Relaxed point defects in Sc3TiHf2C4 (C2/m)

Each is one defect in a periodic cell, named by the atoms that it adds and removes. Nearby atoms may have rearranged, and its site needn't be the most stable one. Unless it was free, the lattice is the bulk crystal's, which may come from another functional.

O in place of one C atom (C23Hf12OSc18Ti6), relaxed in r2SCAN:
60
Lattice="0 9.746 0 8.5049 -4.873 0.0359 10.3466 -14.619 -10.6997" pbc="T T T"
Sc 15.099 -13.027 -9.2
Sc 12.236 -11.37 -9.191
Sc 9.399 -9.754 -9.161
Sc 12.244 -8.118 -9.198
Sc 9.409 -6.494 -9.218
Sc 15.082 -6.511 -9.183
Sc 12.231 -4.874 -9.162
Sc 9.402 -3.243 -9.207
Sc 15.068 -9.754 -9.112
O 14.126 -11.424 -7.988
C 8.426 -8.129 -7.96
C 11.305 -3.241 -7.952
C 8.441 -1.612 -7.956
C 11.337 -9.748 -7.926
C 14.105 -8.169 -7.915
C 11.275 -6.474 -7.946
C 8.46 -4.885 -7.946
C 14.156 -4.852 -7.928
Hf 10.382 -8.045 -6.661
Ti 10.203 -4.874 -6.691
Hf 7.553 -3.177 -6.66
Hf 10.392 -1.691 -6.653
Ti 7.364 0.002 -6.703
Hf 13.22 -12.946 -6.636
Ti 12.99 -9.674 -6.622
Hf 7.589 -6.57 -6.648
Hf 13.218 -6.548 -6.643
C 6.591 1.579 -5.358
C 12.281 -11.302 -5.334
C 12.26 -8.178 -5.32
C 9.424 -6.434 -5.335
C 9.433 -3.309 -5.33
C 6.592 -1.557 -5.342
Hf 8.47 -8.05 -4.004
Hf 11.302 -6.565 -3.995
Ti 8.668 -4.867 -3.965
Hf 5.636 -3.169 -4.01
Hf 11.31 -3.177 -3.995
Hf 8.472 -1.69 -4.003
Ti 5.826 0.004 -3.984
Hf 5.636 3.185 -4.018
Ti 11.492 -9.744 -3.941
C 10.418 -8.138 -2.707
C 7.58 -6.473 -2.721
C 4.703 -4.868 -2.736
C 10.374 -4.866 -2.716
C 7.581 -3.261 -2.717
C 4.747 -1.601 -2.729
C 10.419 -1.599 -2.711
C 7.539 0.006 -2.729
C 4.746 1.612 -2.735
Sc 9.453 -6.495 -1.459
Sc 6.625 -4.868 -1.51
Sc 3.784 -3.242 -1.474
Sc 9.455 -3.239 -1.453
Sc 6.618 -1.618 -1.464
Sc 3.791 0.003 -1.526
Sc 9.459 0.003 -1.498
Sc 6.617 1.629 -1.468
Sc 3.783 3.249 -1.475
